Relaxed structures from a DFT study of the Σ3 (552)/(112)[1-10] asymmetric tilt grain boundary in CsCl-type RuAl

They can include metastable forms and reference structures, such as a clean host or a free molecule. Learned potentials proposed many of the starting structures, and made any amorphous part.

One form of the boundary (62 Al and 62 Ru atoms), relaxed in r2SCAN:
124
Lattice="4.2186 0 0 0 15.5003 0.0043 0 -1.2447 25.7601" pbc="T T T"
Ru 2.109 0 0
Al 2.109 7.75 0
Ru 0 6.319 0.38
Al 0 14.064 0.428
Al 2.109 4.877 0.782
Ru 2.109 12.632 0.838
Ru 0 3.444 1.19
Al 0 11.202 1.238
Al 2.109 2.008 1.614
Ru 2.109 9.769 1.664
Ru 0 0.582 2.018
Al 0 8.32 2.064
Ru 2.109 6.898 2.388
Al 2.109 14.647 2.429
Al 0 5.439 2.796
Ru 0 13.205 2.883
Ru 2.109 4.009 3.226
Al 2.109 11.76 3.309
Al 0 2.61 3.611
Ru 0 10.354 3.683
Ru 2.109 1.135 4.081
Al 2.109 8.866 4.077
Ru 0 7.38 4.473
Al 0 15.207 4.463
Al 2.109 6.04 4.702
Ru 2.109 13.796 4.888
Al 0 12.33 5.275
Ru 0 4.586 5.366
Al 2.109 3.118 5.66
Al 0 9.377 5.841
Ru 0 1.755 6.033
Ru 2.109 10.785 6.133
Al 2.109 0.315 6.495
Ru 2.109 7.835 6.642
Ru 2.109 5.27 7.026
Al 2.109 13.053 7.058
Ru 0 14.265 7.46
Ru 0 3.804 7.817
Al 0 6.424 7.906
Al 0 11.443 8.005
Ru 0 8.89 8.107
Al 0 1.145 8.276
Ru 2.109 2.041 9.084
Ru 2.109 7.198 9.176
Al 2.109 9.766 9.238
Ru 2.109 12.327 9.234
Al 2.109 14.905 9.266
Al 2.109 4.56 9.358
Ru 0 0.222 10.438
Al 0 2.863 10.435
Ru 0 5.459 10.408
Ru 0 10.619 10.419
Al 0 8.015 10.498
Al 0 13.173 10.471
Al 2.109 1.113 11.62
Ru 2.109 3.677 11.666
Al 2.109 6.27 11.676
Ru 2.109 8.865 11.667
Al 2.109 11.446 11.688
Ru 2.109 14.025 11.655
Ru 0 1.962 12.845
Al 0 -0.619 12.88
Al 0 4.547 12.873
Ru 0 7.131 12.88
Al 0 9.716 12.887
Ru 0 12.3 12.915
Ru 2.109 0.238 14.105
Al 2.109 2.816 14.072
Ru 2.109 5.398 14.093
Al 2.109 7.993 14.085
Ru 2.109 10.585 14.095
Al 2.109 13.15 14.141
Al 0 1.09 15.289
Ru 0 3.644 15.341
Al 0 6.247 15.262
Al 0 11.4 15.326
Ru 0 14.041 15.322
Ru 0 8.804 15.353
Al 2.109 9.702 16.403
Al 2.109 -0.642 16.495
Ru 2.109 1.936 16.527
Al 2.109 4.497 16.522
Ru 2.109 7.064 16.584
Ru 2.109 12.222 16.677
Al 0 13.118 17.484
Ru 0 5.373 17.654
Al 0 2.819 17.756
Al 0 7.839 17.854
Ru 0 10.458 17.943
Ru 0 -0.002 18.301
Al 2.109 1.21 18.702
Ru 2.109 8.992 18.735
Ru 2.109 6.427 19.118
Al 2.109 13.948 19.265
Ru 2.109 3.478 19.627
Ru 0 12.507 19.727
Al 0 4.886 19.92
Al 2.109 11.144 20.1
Ru 0 9.677 20.395
Al 0 1.933 20.485
Ru 2.109 0.467 20.872
Al 2.109 8.222 21.058
Al 0 -0.944 21.298
Ru 0 6.883 21.287
Al 2.109 5.397 21.684
Ru 2.109 13.128 21.679
Ru 0 3.909 22.077
Al 0 11.653 22.149
Al 2.109 2.502 22.452
Ru 2.109 10.254 22.535
Ru 0 1.058 22.878
Al 0 8.824 22.964
Al 2.109 -0.384 23.332
Ru 2.109 7.365 23.373
Al 0 5.943 23.696
Ru 0 13.68 23.742
Ru 2.109 4.494 24.096
Al 2.109 12.255 24.147
Al 0 3.061 24.523
Ru 0 10.819 24.57
Ru 2.109 1.63 24.923
Al 2.109 9.385 24.979
Al 0 0.198 25.333
Ru 0 7.943 25.381

One form of the boundary (126 Al and 126 Ru atoms), relaxed in r2SCAN:
252
Lattice="8.4373 0 -0.0001 4.2186 15.5003 0.0013 4.2183 1.0029 26.1799" pbc="T T T"
Ru 1.05 3.17 0.159
Ru 5.276 3.158 0.206
Al 5.282 10.895 0.188
Al 9.485 10.881 0.224
Al 3.16 1.729 0.591
Al 7.384 1.723 0.647
Ru 3.167 9.496 0.628
Ru 7.381 9.469 0.613
Ru 1.051 0.294 0.973
Ru 5.275 0.297 0.989
Al 5.27 8.043 0.985
Al 9.496 8.039 0.975
Ru 7.385 6.609 1.439
Al 7.382 14.336 1.43
Ru 3.161 6.617 1.452
Al 11.599 14.371 1.471
Al 5.282 5.16 1.841
Al 9.483 5.154 1.838
Ru 5.251 12.906 1.814
Ru 9.511 12.902 1.835
Ru 3.162 3.75 2.174
Al 7.381 11.493 2.197
Ru 7.383 3.724 2.253
Al 11.6 11.47 2.349
Al 1.048 2.299 2.59
Al 5.281 2.291 2.614
Ru 5.273 10.036 2.644
Ru 9.491 10.029 2.653
Ru 3.161 0.861 3.014
Al 3.165 8.634 3.105
Al 7.381 8.596 3.078
Ru 7.388 0.866 3.156
Al 5.291 14.944 3.349
Ru 5.268 7.201 3.421
Ru 9.497 7.201 3.417
Al 9.474 14.949 3.358
Al 3.162 5.724 3.841
Al 7.383 5.738 3.832
Ru 7.381 13.468 3.87
Ru 11.6 13.537 3.938
Ru 5.291 4.237 4.316
Ru 9.471 4.231 4.32
Al 5.229 11.986 4.255
Al 9.535 11.983 4.267
Al 3.164 2.903 4.471
Ru 7.382 10.641 4.609
Al 7.378 2.859 4.718
Ru 11.601 10.555 4.829
Al 5.266 9.186 5.04
Al 9.5 9.183 5.045
Ru 5.236 1.397 5.127
Ru 9.524 1.398 5.117
Al 7.38 15.433 5.461
Al 5.217 6.314 5.603
Al 9.548 6.315 5.6
Ru 5.231 14.09 5.73
Ru 9.53 14.091 5.734
Ru 7.383 7.675 5.827
Al 11.599 15.665 5.874
Ru 3.165 7.774 5.976
Al 7.381 12.629 6.24
Ru 7.38 4.869 6.349
Al 11.599 12.576 6.275
Ru 3.165 4.745 6.372
Ru 3.163 2.162 6.787
Al 7.38 9.965 6.782
Al 5.57 3.146 7.117
Al 9.192 3.144 7.11
Ru 5.162 10.986 7.127
Ru 9.596 10.989 7.135
Ru 5.202 0.592 7.542
Ru 9.561 0.591 7.534
Al 5.263 8.261 7.639
Al 9.505 8.262 7.64
Ru 5.249 5.605 7.829
Ru 9.515 5.602 7.823
Al 5.296 13.364 7.926
Al 9.468 13.368 7.928
Ru 11.601 14.369 8.609
Ru 3.163 4.007 8.743
Ru 11.606 9.207 8.653
Ru 7.382 14.331 8.707
Al 7.382 1.408 8.757
Ru 7.383 4.037 8.778
Al 7.384 6.604 8.841
Al 3.162 6.683 8.804
Ru 7.38 9.117 8.893
Al 7.381 11.707 8.898
Al 11.602 11.707 8.882
Al 3.164 1.341 9.048
Ru 5.304 2.271 9.935
Ru 9.46 2.276 9.924
Ru 5.276 7.414 10.027
Ru 9.488 7.417 10.025
Al 5.23 9.982 10.029
Al 9.537 9.988 10.001
Ru 5.269 12.536 10.099
Ru 9.495 12.537 10.097
Al 9.494 15.159 10.073
Al 13.706 15.16 10.072
Al 5.267 4.796 10.175
Al 9.498 4.801 10.17
Ru 7.378 0.518 11.214
Ru 11.6 5.693 11.24
Al 11.602 8.294 11.195
Al 7.381 13.436 11.235
Al 11.602 13.462 11.221
Ru 3.165 0.492 11.319
Al 3.166 3.084 11.266
Al 7.381 3.085 11.275
Ru 7.384 5.679 11.267
Al 7.378 8.246 11.322
Ru 7.381 10.822 11.26
Ru 11.601 10.852 11.262
Al 9.475 1.385 12.42
Al 5.288 1.365 12.466
Ru 5.27 3.922 12.513
Ru 9.495 3.932 12.502
Al 5.276 6.521 12.478
Al 9.493 6.536 12.482
Ru 5.256 9.1 12.499
Ru 9.504 9.119 12.456
Al 5.279 11.676 12.518
Al 9.485 11.688 12.512
Ru 9.493 14.287 12.482
Ru 13.708 14.288 12.485
Ru 3.166 2.217 13.695
Ru 7.381 2.218 13.698
Al 7.389 4.817 13.668
Al 11.595 4.83 13.662
Ru 7.37 7.386 13.723
Ru 11.618 7.406 13.68
Al 7.381 9.97 13.698
Al 11.598 9.984 13.702
Ru 7.379 12.573 13.677
Ru 11.604 12.583 13.667
Al 11.586 15.141 13.714
Al 7.399 15.12 13.76
Al 9.493 3.069 14.945
Ru 5.273 5.653 14.918
Ru 9.493 5.683 14.92
Al 9.496 8.26 14.858
Ru 5.273 10.812 14.94
Ru 9.49 10.826 14.913
Al 9.493 13.42 14.905
Al 13.708 13.421 14.914
Ru 13.709 16.013 14.861
Al 5.272 3.043 14.959
Al 5.272 8.211 14.985
Ru 9.495 15.987 14.966
Al 7.376 11.704 16.01
Al 11.607 11.71 16.005
Al 3.168 1.346 16.108
Al 7.38 1.347 16.106
Ru 7.379 3.968 16.083
Ru 11.605 3.969 16.081
Al 7.337 6.517 16.179
Al 11.644 6.524 16.151
Ru 7.386 9.089 16.154
Ru 11.598 9.091 16.153
Ru 11.569 14.234 16.245
Ru 7.414 14.229 16.256
Al 13.71 15.164 17.132
Al 5.272 4.798 17.298
Al 9.493 4.798 17.282
Ru 9.494 7.388 17.287
Al 9.49 9.901 17.339
Al 13.712 9.823 17.376
Ru 9.491 12.469 17.402
Ru 13.711 12.498 17.437
Al 9.492 15.097 17.422
Ru 9.492 2.175 17.473
Ru 5.268 7.298 17.527
Ru 5.273 2.136 17.571
Al 7.406 3.137 18.252
Al 11.578 3.141 18.254
Ru 7.359 10.904 18.357
Ru 11.625 10.901 18.351
Al 7.369 8.244 18.539
Al 11.611 8.244 18.541
Ru 7.313 15.914 18.646
Ru 11.672 15.913 18.638
Ru 7.278 5.517 19.045
Ru 11.712 5.52 19.053
Al 7.682 13.361 19.07
Al 11.304 13.359 19.062
Al 9.494 6.541 19.398
Ru 13.711 14.344 19.393
Ru 9.494 11.636 19.831
Ru 13.709 11.76 19.808
Al 5.274 3.929 19.905
Al 9.493 3.876 19.94
Ru 13.709 8.732 20.204
Al 5.275 0.84 20.306
Ru 7.344 2.414 20.446
Ru 11.643 2.416 20.45
Ru 9.491 8.831 20.353
Al 7.325 10.19 20.58
Al 11.657 10.191 20.576
Al 9.494 1.072 20.719
Al 7.374 7.322 21.135
Al 11.608 7.32 21.14
Ru 7.349 15.107 21.062
Ru 11.638 15.108 21.053
Ru 5.273 5.95 21.35
Al 9.496 13.646 21.462
Ru 9.492 5.864 21.571
Al 13.71 13.603 21.709
Al 7.339 4.523 21.913
Al 11.644 4.519 21.924
Ru 7.403 12.274 21.86
Ru 11.583 12.268 21.863
Ru 5.273 2.968 22.242
Ru 9.493 3.037 22.31
Al 9.491 10.767 22.347
Al 13.712 10.782 22.338
Al 7.4 1.557 22.822
Al 11.583 1.561 22.83
Ru 7.377 9.304 22.763
Ru 11.606 9.304 22.758
Ru 9.486 15.64 23.024
Al 9.493 7.909 23.102
Al 13.709 7.871 23.074
Ru 13.713 15.644 23.165
Ru 7.383 6.476 23.527
Ru 11.601 6.469 23.536
Al 11.592 14.214 23.565
Al 15.825 14.206 23.59
Al 5.274 5.036 23.831
Ru 9.49 12.781 23.927
Al 9.493 5.012 23.983
Ru 13.712 12.755 24.006
Ru 7.363 3.604 24.345
Al 11.592 11.345 24.339
Al 7.391 11.352 24.342
Ru 11.622 3.599 24.366
Al 5.275 2.134 24.708
Al 9.492 2.169 24.75
Ru 9.489 9.897 24.741
Ru 13.713 9.888 24.728
Al 7.378 8.466 25.205
Al 11.604 8.462 25.194
Ru 11.599 16.209 25.191
Ru 15.822 16.211 25.207
Al 9.49 14.782 25.533
Ru 9.493 7.036 25.567
Ru 13.707 7.01 25.552
Al 13.714 14.776 25.589
Al 7.389 5.625 25.956
Al 11.592 5.61 25.991
Ru 11.598 13.348 25.973
Ru 15.824 13.336 26.021

One form of the boundary (65 Al and 65 Ru atoms), relaxed in r2SCAN:
130
Lattice="4.2186 0 0 0 15.5003 0.0005 2.1093 -2.8821 27.2372" pbc="T T T"
Ru 3.164 3.184 0.235
Al 3.164 10.897 0.183
Al 1.055 1.756 0.534
Ru 1.055 9.453 0.6
Al 3.164 8.03 1.038
Ru 3.164 0.277 1.066
Al 1.055 14.289 1.374
Ru 1.055 6.593 1.459
Al 3.164 5.213 1.748
Ru 3.164 12.89 1.84
Al 1.055 11.431 2.219
Ru 1.055 3.66 2.413
Al 3.164 2.268 2.603
Ru 3.164 10.017 2.672
Ru 1.055 0.849 2.993
Al 1.055 8.635 2.953
Al 3.164 14.867 3.504
Ru 3.164 7.126 3.65
Al 1.055 5.755 3.85
Ru 1.055 13.444 3.88
Ru 3.164 4.343 4.178
Al 3.164 12.04 4.182
Ru 1.055 10.575 4.822
Al 1.055 2.795 4.866
Al 3.164 9.25 5.099
Ru 1.055 0.172 5.235
Ru 1.055 7.827 5.409
Al 3.164 6.314 6.107
Ru 3.164 14.114 6.075
Al 3.164 1.147 6.323
Al 1.055 12.657 6.261
Ru 3.164 3.677 6.387
Ru 3.164 11.344 6.684
Al 1.055 9.802 7.317
Ru 1.055 2.07 7.38
Al 1.055 4.586 7.536
Ru 1.055 7.141 7.616
Al 1.055 -0.523 7.687
Ru 3.164 5.514 8.59
Ru 3.164 0.292 8.715
Al 3.164 13.272 8.669
Al 3.164 2.848 8.848
Al 3.164 8.026 8.771
Ru 3.164 10.58 8.869
Ru 1.055 8.986 9.807
Al 1.055 1.191 9.945
Ru 1.055 3.754 9.937
Al 1.055 11.542 10.014
Ru 1.055 14.084 9.996
Al 1.055 6.292 10.065
Al 3.164 4.611 11.139
Ru 3.164 12.347 11.104
Al 3.164 -0.556 11.188
Ru 3.164 2.006 11.204
Ru 3.164 7.187 11.157
Al 3.164 9.716 11.305
Ru 1.055 0.292 12.406
Al 1.055 2.872 12.385
Ru 1.055 5.446 12.425
Al 1.055 8.043 12.364
Ru 1.055 10.611 12.404
Al 1.055 13.184 12.415
Ru 3.164 -1.441 13.619
Al 3.164 1.136 13.646
Ru 3.164 3.744 13.583
Al 3.164 6.31 13.619
Al 3.164 11.483 13.592
Ru 3.164 8.875 13.655
Al 5.273 -0.565 14.822
Ru 5.273 2.008 14.834
Ru 5.273 7.173 14.813
Ru 5.273 12.327 14.831
Al 5.273 4.576 14.873
Al 5.273 9.747 14.852
Al 3.164 2.904 15.933
Ru 3.164 10.613 16.034
Al 3.164 13.175 16.049
Ru 3.164 0.272 16.133
Ru 3.164 5.432 16.08
Al 3.164 8.008 16.098
Ru 5.273 -1.465 17.241
Al 5.273 1.077 17.223
Al 5.273 6.327 17.172
Ru 5.273 8.865 17.301
Al 5.273 11.429 17.292
Ru 5.273 3.633 17.43
Ru 3.164 2.039 18.368
Al 3.164 9.771 18.39
Al 3.164 4.594 18.466
Ru 3.164 12.327 18.522
Al 3.164 -0.653 18.568
Ru 3.164 7.105 18.647
Ru 5.273 5.478 19.622
Al 5.273 13.142 19.551
Al 5.273 8.033 19.701
Al 5.273 2.817 19.92
Ru 5.273 10.549 19.857
Ru 3.164 1.275 20.553
Ru 3.164 8.942 20.85
Al 3.164 11.472 20.914
Al 5.273 -0.038 20.976
Al 3.164 6.305 21.13
Ru 3.164 -1.494 21.162
Ru 5.273 4.792 21.828
Ru 5.273 12.447 22.002
Al 3.164 3.369 22.138
Ru 5.273 2.045 22.415
Al 5.273 9.824 22.371
Al 3.164 0.579 23.055
Ru 3.164 8.276 23.06
Ru 5.273 -0.825 23.357
Al 5.273 6.864 23.387
Ru 3.164 5.493 23.588
Al 3.164 -2.248 23.733
Ru 5.273 11.77 24.244
Al 5.273 3.984 24.285
Ru 3.164 2.602 24.565
Al 3.164 10.351 24.635
Ru 5.273 8.96 24.824
Al 5.273 1.188 25.018
Ru 3.164 -0.271 25.397
Al 3.164 7.406 25.489
Ru 5.273 6.026 25.779
Al 5.273 -1.67 25.863
Al 3.164 4.589 26.199
Ru 3.164 12.342 26.171
Ru 5.273 3.166 26.637
Al 5.273 10.863 26.704
Ru 3.164 9.435 27.002
Al 3.164 1.722 27.055

One form of the boundary (59 Al and 59 Ru atoms), relaxed in r2SCAN:
118
Lattice="4.2186 0 0 0 15.5003 0.0002 2.1093 5.7305 24.5996" pbc="T T T"
Ru 0 0 0
Al 0 7.75 0
Ru 2.109 6.326 0.396
Al 2.109 14.056 0.431
Al 4.219 4.876 0.786
Ru 4.219 12.621 0.849
Ru 2.109 3.459 1.184
Al 2.109 11.201 1.235
Al 4.219 2.007 1.611
Ru 4.219 9.739 1.655
Ru 2.109 0.585 2.032
Al 2.109 8.295 2.087
Ru 4.219 6.893 2.406
Al 4.219 14.677 2.356
Al 2.109 5.453 2.849
Ru 2.109 13.199 2.939
Ru 4.219 4 3.231
Al 4.219 11.694 3.283
Al 2.109 2.611 3.547
Ru 2.109 10.326 3.651
Al 4.219 8.84 4.083
Ru 4.219 1.08 4.176
Al 2.109 15.237 4.44
Al 4.219 6.047 4.666
Ru 2.109 7.377 4.657
Ru 4.219 13.791 4.793
Al 2.109 12.277 5.343
Ru 2.109 4.607 5.472
Al 4.219 3.154 5.584
Al 2.109 9.503 5.901
Ru 4.219 10.805 5.871
Ru 2.109 1.826 6.028
Ru 4.219 8.046 6.649
Al 4.219 15.764 6.64
Al 4.219 5.424 7.042
Ru 4.219 13.098 7.01
Ru 2.109 6.385 7.838
Ru 2.109 11.499 7.824
Al 2.109 3.805 7.991
Al 2.109 14.016 8.101
Al 2.109 8.856 8.24
Ru 2.109 16.582 8.199
Ru 4.219 9.842 9.085
Ru 4.219 15.005 9.134
Al 4.219 7.242 9.191
Ru 4.219 4.625 9.304
Al 4.219 17.564 9.332
Al 4.219 12.33 9.403
Ru 2.109 2.885 10.395
Al 2.109 5.498 10.416
Al 2.109 10.634 10.42
Ru 2.109 8.04 10.501
Ru 2.109 13.204 10.482
Al 2.109 15.742 10.641
Ru 4.219 6.364 11.625
Al 4.219 8.936 11.626
Al 4.219 3.709 11.721
Ru 4.219 11.468 11.728
Al 4.219 14.077 11.672
Ru 4.219 16.644 11.729
Ru 2.109 4.587 12.87
Al 2.109 7.154 12.927
Ru 2.109 9.764 12.872
Al 2.109 17.523 12.878
Al 2.109 12.295 12.974
Ru 2.109 14.867 12.974
Al 4.219 5.49 13.958
Ru 4.219 8.027 14.117
Ru 4.219 13.191 14.098
Al 4.219 10.597 14.18
Al 4.219 15.733 14.183
Ru 4.219 18.346 14.204
Al 2.109 8.901 15.197
Al 2.109 3.667 15.268
Ru 2.109 16.606 15.296
Al 2.109 13.99 15.408
Ru 2.109 6.226 15.465
Ru 2.109 11.389 15.515
Ru 4.219 4.649 16.4
Al 4.219 12.375 16.359
Al 4.219 7.215 16.498
Al 4.219 17.426 16.609
Ru 4.219 9.732 16.776
Ru 4.219 14.846 16.761
Ru 2.109 8.133 17.589
Al 2.109 15.808 17.558
Ru 2.109 13.185 17.95
Al 2.109 5.467 17.96
Ru 4.219 19.405 18.572
Ru 2.109 10.427 18.729
Al 4.219 11.728 18.698
Al 2.109 18.077 19.015
Ru 4.219 16.625 19.127
Al 4.219 8.955 19.256
Ru 2.109 7.44 19.807
Ru 4.219 13.855 19.942
Al 2.109 15.184 19.933
Al 4.219 5.994 20.159
Ru 2.109 20.151 20.424
Al 2.109 12.391 20.516
Ru 4.219 10.905 20.949
Al 4.219 18.62 21.053
Al 2.109 9.537 21.316
Ru 2.109 17.231 21.368
Ru 4.219 8.032 21.66
Al 4.219 15.778 21.751
Al 2.109 6.554 22.244
Ru 2.109 14.338 22.194
Al 4.219 12.936 22.512
Ru 4.219 20.647 22.568
Ru 2.109 11.493 22.945
Al 2.109 19.224 22.989
Al 4.219 10.031 23.365
Ru 4.219 17.772 23.416
Ru 2.109 8.611 23.75
Al 2.109 16.355 23.814
Al 4.219 7.175 24.168
Ru 4.219 14.905 24.203
